Relaxed structures: I-42m Cu2CdSiTe4(001) on F-43m InAs(100)

1 cell of Cu2CdSiTe4(001) on 2 of InAs(100), with [100] along [001]; the film is strained by −0.5% and −0.5% in the plane and +0.7% along its normal. The learned potential PET-MAD placed the film on the substrate, for up to three pairs of terminations. DFT then relaxed up to 6 Å on each side of the interface, with the rest of the substrate held and the rest of the film rigid, and the same atoms of each slab alone.

The interface (16 As, 4 Cd, 8 Cu, 16 In, 4 Si and 16 Te atoms), relaxed in r2SCAN+rVV10:
64
Lattice="4.3047 4.3047 0 -4.3047 4.3047 0 0 0 60.48" pbc="T T F"
In -4.298 4.301 7.535
As -1.806 4.308 7.66
As 1.816 4.307 7.66
In -2.152 2.154 9.259
In 2.153 2.156 9.261
As 0 2.145 10.795
As 0 6.464 10.797
In 0 0 12.305
In 0 4.305 12.305
As -2.152 4.305 13.827
As 2.152 4.305 13.827
In -2.152 2.152 15.349
In 2.152 2.152 15.349
As 0 2.152 16.871
As 0 6.457 16.871
In 0 0 18.393
In 0 4.305 18.393
As -2.152 4.305 19.915
As 2.152 4.305 19.915
In -2.152 2.152 21.437
In 2.152 2.152 21.437
As 0 2.152 22.959
As 0 6.457 22.959
In 0 0 24.481
In 0 4.305 24.481
As -2.146 4.278 25.994
As 2.145 4.326 25.995
In -2.154 6.454 27.461
In 2.151 6.454 27.56
As 0.049 1.935 29.048
As -0.053 6.665 29.047
In -0.003 4.301 30.064
Cu 4.3 4.3 30.386
Te -2.258 4.165 31.961
Te 2.25 4.433 31.963
Si 2.15 6.452 33.519
Cd -2.155 6.451 33.595
Te 0.184 6.451 35.15
Te -0.19 2.148 35.151
Cu -0.001 4.298 36.514
Cu -0.004 8.602 36.512
Te 2.152 4.133 37.884
Te -2.157 4.481 37.879
Si 2.146 2.153 39.48
Cd 2.144 6.461 39.482
Te 0.167 2.147 41.079
Te -0.182 6.449 41.082
Cu -0.004 4.298 42.448
Cu -0.001 8.603 42.45
Te -2.152 4.133 43.82
Te 2.147 4.481 43.815
Cd 2.144 2.156 45.418
Si 2.146 6.457 45.416
Te -0.182 2.145 47.018
Te 0.167 6.452 47.015
Cu -0.001 4.298 48.386
Cu -0.004 8.602 48.384
Te 2.137 4.148 49.749
Te -2.142 4.46 49.745
Si 2.144 2.15 51.321
Cd 2.149 6.457 51.426
Te 0.234 1.903 52.969
Cu -0.008 4.307 52.974
Te -0.245 6.711 52.964

The strained slab of I-42m Cu2CdSiTe4(001) alone (4 Cd, 8 Cu, 4 Si and 16 Te atoms), relaxed in r2SCAN+rVV10:
32
Lattice="4.3047 4.3047 0 -4.3047 4.3047 0 0 0 34.56" pbc="T T F"
Te -1.913 4.072 6.745
Cu 4.3 4.303 6.715
Te 1.904 4.532 6.744
Cd 2.146 2.15 8.312
Si 2.146 6.454 8.401
Te -0.162 2.135 9.983
Te 0.149 6.466 9.982
Cu -0.007 4.3 11.346
Cu 4.296 4.299 11.344
Te 2.147 4.134 12.716
Te -2.163 4.482 12.71
Si 2.141 2.154 14.312
Cd 2.139 6.462 14.313
Te 0.162 2.148 15.911
Te -0.187 6.45 15.914
Cu -0.009 4.299 17.28
Cu 4.298 4.3 17.282
Te 2.142 4.482 18.646
Te -2.158 4.134 18.651
Cd 2.139 2.157 20.249
Si 2.141 6.459 20.248
Te -0.187 2.146 21.85
Te 0.162 6.453 21.847
Cu -0.007 4.3 23.218
Cu 4.296 4.299 23.216
Te 2.132 4.149 24.58
Te -2.147 4.462 24.577
Si 2.139 2.151 26.153
Cd 2.144 6.458 26.258
Te 0.229 1.905 27.801
Cu -0.013 4.308 27.805
Te -0.251 6.712 27.795

The interface (16 As, 4 Cd, 8 Cu, 16 In, 4 Si and 16 Te atoms), relaxed in r2SCAN+rVV10:
64
Lattice="4.3047 4.3047 0 -4.3047 4.3047 0 0 0 60.48" pbc="T T F"
As 2.148 4.309 6.763
In 2.151 2.656 8.679
In 2.152 5.948 8.693
As 0.004 2.158 10.133
As -0.005 6.462 10.132
In -4.281 4.311 11.68
In -0.024 4.31 11.68
As -2.152 4.305 13.192
As 2.152 4.305 13.192
In -2.152 2.152 14.714
In 2.152 2.152 14.714
As 0 2.152 16.236
As 0 6.457 16.236
In 0 0 17.758
In 0 4.305 17.758
As -2.152 4.305 19.28
As 2.152 4.305 19.28
In -2.152 2.152 20.802
In 2.152 2.152 20.802
As 0 2.152 22.324
As 0 6.457 22.324
In 0 0 23.846
In 0 4.305 23.846
As -2.152 4.305 25.368
As 2.152 4.305 25.368
In 2.027 6.434 26.845
In 2.167 2.194 26.944
As -0.115 1.922 28.459
As -0.006 6.142 28.469
In -3.483 4.016 29.662
In 1.512 4.215 29.878
As -1.028 3.196 30.401
Cu 2.615 5.691 31.763
Te 0.576 0.726 32.686
Te 0.282 5.484 32.753
Cd 0.52 3.131 34.269
Si 0.507 7.401 34.356
Te -1.798 3.109 35.924
Te 2.812 3.123 35.928
Cu -1.651 5.266 37.294
Cu 2.651 5.265 37.293
Te 0.497 1.144 38.659
Te 0.502 5.1 38.664
Si 0.496 3.12 40.261
Cd 0.494 7.428 40.262
Te -1.483 3.115 41.859
Te 2.473 3.112 41.862
Cu -1.654 5.265 43.228
Cu 2.653 5.266 43.23
Te 0.502 0.795 44.6
Te 0.497 5.449 44.595
Cd 0.494 3.123 46.198
Si 0.496 7.425 46.197
Te -1.832 3.112 47.798
Te 2.822 3.115 47.795
Cu -1.651 5.266 49.166
Cu 2.651 5.265 49.164
Te 0.513 1.123 50.526
Te 0.487 5.115 50.529
Si 0.494 3.117 52.102
Cd 0.499 7.425 52.207
Te -1.416 2.871 53.75
Te 2.409 3.374 53.744
Cu -1.658 5.274 53.754
